Relaxed structures from a DFT study of interstitial F in amorphous In-Ga-Zn oxide (In:Ga:Zn = 4:2:3)

They can include metastable forms and reference structures, such as a clean host or a free molecule. Learned potentials proposed many of the starting structures, and made any amorphous part.

A periodic cell (FGa16In32O96Zn24, charge -1), relaxed in r2SCAN:
169
Lattice="12.9333 0 0 0 12.9333 0 0 0 12.9333" pbc="T T T"
In 5.132 7.686 0.027
O 10.566 9.931 0.034
Zn 3.594 1.926 0.147
Zn 2.87 4.743 0.274
Ga 11.281 8.257 0.434
O 2.014 0.729 0.533
Zn 9.86 1.231 0.524
O 5.166 0.84 0.698
O 0.166 8.68 0.681
Zn 8.82 10.681 0.687
Ga 6.882 1.468 0.84
O 1.356 5.781 0.789
In 11.662 11.533 1.036
O 6.959 3.244 1.11
O 8.838 5.668 1.266
O 9.706 12.378 1.335
Zn 5.44 4.39 1.385
Zn 1.793 7.577 1.394
O 6.539 8.296 1.399
In 3.471 10.241 1.41
O 3.699 3.425 1.542
O 0.166 2.563 1.554
O 3.651 8.134 1.637
O 11.728 4.971 1.818
O 9.815 2.573 1.994
O 10.547 7.777 2.051
Zn 1.094 0.898 2.247
Ga 11.546 3.149 2.231
Zn 7.519 6.871 2.222
Zn 5.234 12.821 2.346
Ga 10.325 6.015 2.364
O 5.226 10.885 2.35
O 7.2 0.659 2.521
Zn 0.566 5.383 2.546
O 8.202 10.486 2.486
O 12.589 12.659 2.477
In 8.19 3.921 2.642
O 6.531 5.318 2.804
Zn 0.173 9.114 2.839
Ga 6.595 9.523 2.756
O 11.34 10.267 2.796
O 1.965 10.156 2.877
Ga 8.438 12.303 2.99
O 0.924 7.233 3.19
In 3.18 3.366 3.56
In 9.803 9.05 3.649
Zn 4.048 7.97 3.685
O 7.935 8.108 3.694
O 1.96 1.655 3.783
O 9.618 5.244 3.889
O 11.655 2.763 4.021
O 1.366 4.384 3.997
O 3.791 5.988 3.967
O 9.856 12.803 4.085
O 4.806 0.255 4.206
O 5.13 3.224 4.159
O 5.582 9.19 4.343
In 12.017 11.754 4.266
Zn 6.297 1.632 4.398
In 9.908 1.889 4.535
O 8.028 2.805 4.473
Zn 0.476 2.698 4.694
In 5.557 5.141 4.675
O 7.442 11.943 4.713
O 12.837 9.724 4.782
O 10.883 7.547 4.867
In 1.925 6.334 4.953
In 1.921 10.176 5.024
In 5.519 11.284 5.071
O 1.013 12.241 5.212
In 2.874 0.417 5.262
O 2.941 8.286 5.313
Zn 6.933 8.061 5.4
Ga 10.283 5.913 5.516
O 9.516 9.867 5.577
O 3.526 11.331 5.681
O 6.628 6.249 5.917
Ga 12.149 8.449 5.879
In 9.195 11.864 5.98
O 3.298 2.281 6.098
O 0.516 7.23 6.237
O 11.298 12.275 6.172
O 6.363 1.771 6.419
O 11.509 4.841 6.376
O 0.133 1.97 6.523
O 9.752 2.047 6.641
Zn 7.974 2.909 6.621
O 2.019 4.92 6.697
O 9.353 6.571 7.04
Ga 4.809 2.567 7.126
Zn 1.694 2.98 7.135
O 7.188 8.894 7.131
In 0.149 12.779 7.118
O 4.81 4.427 7.307
Zn 2.786 8.336 7.286
In 9.398 8.726 7.337
O 1.6 9.978 7.31
O 5.564 11.438 7.328
In 11.46 3.016 7.53
O 11.523 9.075 7.476
O 2.25 0.17 7.621
In 0.161 5.777 7.631
Zn 6.513 0.189 7.687
Zn 6.509 5.559 7.704
O 8.348 12.519 7.714
In 3.267 11.265 7.86
O 7.622 4.03 8.109
Ga 3.28 5.073 8.149
Ga 5.948 9.778 8.119
O 2.364 6.834 8.386
O 4.123 9.375 8.391
Zn 9.512 0.877 8.453
O 4.949 1.303 8.553
O 0.155 3.94 8.626
Ga 9.947 5.758 8.628
O 2.691 3.125 8.812
In 0.091 9.723 8.806
O 10.131 3.942 8.942
O 11.592 6.542 8.873
O 12.721 11.774 8.915
O 11.217 1.493 9.171
O 5.918 6.583 9.179
O 8.982 9.047 9.316
In 2.848 1.116 9.416
O 8.164 1.595 9.807
Ga 8.056 3.537 9.86
O 6.276 9.621 9.937
O 8.791 6.183 9.975
In 7.417 7.786 10.036
O 3.105 11.671 9.996
O 3.347 5.283 10.069
O 1.605 8.948 10.234
In 1.42 4.127 10.315
Ga 2.377 7.087 10.264
In 5.779 1.537 10.499
O 9.955 12.128 10.482
In 11.966 12.874 10.523
O 6.289 3.55 10.634
Zn 12.049 7.238 10.552
O 11.906 9.208 10.605
O 6.537 12.503 10.581
O 1.008 0.957 10.696
In 10.838 3.013 10.731
In 3.621 9.732 10.704
In 5.324 5.419 10.851
O 0.845 6.213 10.851
In 9.921 10 10.867
Ga 8.343 12.901 11.011
O 3.876 1.155 11.239
O 3.8 7.729 11.29
O 9.078 3.892 11.447
Ga 6.37 10.812 11.361
O 12.523 3.859 11.581
O 6.797 6.718 11.832
In 2.071 12.377 11.824
F 8.962 8.18 11.918
Zn 0.569 9.695 11.911
O 8.115 10.908 11.896
O 11.337 1.393 12.125
O 2.234 3.316 12.064
In 8.913 5.933 12.082
O 12.835 11.654 12.155
O 11.163 6.71 12.305
O 5.06 10.01 12.348
O 8.141 0.999 12.533
In 0.51 2.126 12.511
Zn 12.731 5.508 12.611
O 2.417 10.454 12.555
O 4.633 5.541 12.92

A periodic cell (FGa16In32O96Zn24, charge -1), relaxed in HSE06:
169
Lattice="12.9333 0 0 0 12.9333 0 0 0 12.9333" pbc="T T T"
In 5.129 7.696 0.004
O 10.574 9.93 0.035
Zn 3.585 1.914 0.145
Zn 2.876 4.743 0.254
Ga 11.278 8.256 0.444
O 1.999 0.733 0.521
Zn 9.864 1.23 0.52
O 5.167 0.855 0.709
O 0.161 8.686 0.692
Zn 8.831 10.7 0.679
Ga 6.883 1.463 0.845
O 1.356 5.769 0.789
O 6.966 3.234 1.122
In 11.659 11.513 1.053
O 8.842 5.673 1.256
O 9.73 12.379 1.341
Zn 5.452 4.393 1.358
Zn 1.786 7.565 1.387
O 6.501 8.277 1.41
In 3.437 10.232 1.425
O 0.127 2.526 1.536
O 3.704 3.436 1.532
O 3.638 8.141 1.614
O 11.731 4.966 1.847
O 9.811 2.591 1.976
O 10.547 7.77 2.058
Zn 1.077 0.891 2.238
Ga 11.535 3.148 2.235
Zn 7.519 6.875 2.223
O 5.204 10.876 2.289
Zn 5.25 12.803 2.344
Ga 10.323 6.01 2.358
O 7.197 0.644 2.517
O 8.178 10.497 2.465
O 12.627 12.591 2.488
In 8.197 3.918 2.639
Zn 0.57 5.389 2.553
Ga 6.577 9.538 2.732
O 6.542 5.306 2.795
O 11.33 10.253 2.823
Zn 0.185 9.108 2.862
O 1.981 10.141 2.914
Ga 8.429 12.296 3.002
O 0.941 7.228 3.196
In 3.167 3.348 3.527
Zn 4.03 8.003 3.684
O 7.936 8.12 3.688
In 9.804 9.035 3.664
O 1.963 1.646 3.778
O 9.616 5.254 3.888
O 11.648 2.728 4.012
O 1.387 4.379 3.995
O 3.792 6.03 3.968
O 9.838 12.813 4.091
O 4.81 0.243 4.21
O 5.09 3.242 4.182
O 5.579 9.224 4.327
In 12.033 11.734 4.275
Zn 6.275 1.654 4.409
O 8.032 2.802 4.46
In 9.902 1.885 4.551
In 5.543 5.16 4.635
Zn 0.471 2.696 4.692
O 7.443 11.914 4.716
O 12.855 9.724 4.799
O 10.892 7.55 4.874
In 1.941 6.338 4.959
In 1.929 10.181 5.053
In 5.523 11.291 5.097
O 1.025 12.242 5.23
In 2.877 0.411 5.259
O 2.938 8.298 5.332
Zn 6.924 8.068 5.391
Ga 10.292 5.916 5.514
O 9.53 9.861 5.589
O 3.53 11.343 5.702
O 6.578 6.254 5.905
Ga 12.162 8.444 5.885
In 9.204 11.85 5.968
O 3.292 2.243 6.128
O 0.515 7.209 6.224
O 11.307 12.277 6.153
O 6.359 1.785 6.429
O 11.512 4.835 6.365
O 0.134 1.975 6.528
O 9.764 2.071 6.64
Zn 7.976 2.907 6.636
O 2.028 4.926 6.703
O 9.37 6.574 7.04
Ga 4.798 2.556 7.143
O 7.198 8.901 7.119
In 0.147 12.789 7.116
Zn 1.7 2.983 7.151
O 4.803 4.405 7.346
Zn 2.806 8.352 7.307
In 9.41 8.722 7.342
O 1.607 9.983 7.333
O 5.575 11.437 7.325
In 11.47 3.023 7.534
O 11.538 9.069 7.478
In 0.155 5.768 7.612
O 2.234 0.158 7.658
Zn 6.523 0.188 7.68
Zn 6.498 5.543 7.69
O 8.367 12.537 7.681
In 3.261 11.273 7.88
O 7.643 4.039 8.126
Ga 5.962 9.782 8.114
Ga 3.277 5.075 8.158
O 2.387 6.838 8.389
O 4.136 9.405 8.414
Zn 9.518 0.886 8.451
O 4.946 1.291 8.558
O 0.172 3.949 8.613
Ga 9.959 5.759 8.631
O 2.68 3.115 8.836
In 0.083 9.745 8.808
O 10.164 3.952 8.936
O 11.609 6.536 8.862
O 12.694 11.787 8.903
O 11.22 1.502 9.173
O 5.947 6.567 9.185
O 9.011 9.034 9.316
In 2.831 1.116 9.43
O 8.166 1.59 9.809
Ga 8.033 3.517 9.871
O 6.348 9.62 9.906
O 8.833 6.214 9.988
In 7.434 7.779 10.028
O 3.079 11.667 10.016
O 3.352 5.284 10.071
O 1.588 8.954 10.238
In 1.415 4.136 10.31
Ga 2.375 7.089 10.258
In 5.758 1.524 10.492
Zn 12.042 7.247 10.541
O 9.953 12.128 10.487
In 11.956 12.88 10.522
O 6.274 3.53 10.639
O 11.897 9.22 10.596
O 6.538 12.509 10.588
O 0.996 0.946 10.706
In 10.833 3.02 10.722
In 3.585 9.741 10.724
In 5.333 5.414 10.839
O 0.849 6.212 10.843
In 9.919 10.006 10.865
Ga 8.341 12.902 11.017
O 3.87 1.16 11.23
O 3.779 7.741 11.29
Ga 6.383 10.799 11.33
O 9.075 3.906 11.422
O 12.517 3.858 11.564
O 6.799 6.718 11.818
In 2.039 12.374 11.831
F 8.962 8.182 11.936
Zn 0.548 9.7 11.915
O 8.118 10.913 11.887
O 11.33 1.407 12.104
O 2.212 3.32 12.055
In 8.908 5.937 12.078
O 12.819 11.658 12.163
O 11.175 6.718 12.308
O 5.07 9.989 12.291
O 8.141 0.989 12.541
In 0.5 2.133 12.498
Zn 12.743 5.512 12.59
O 2.416 10.472 12.572
O 4.641 5.547 12.897
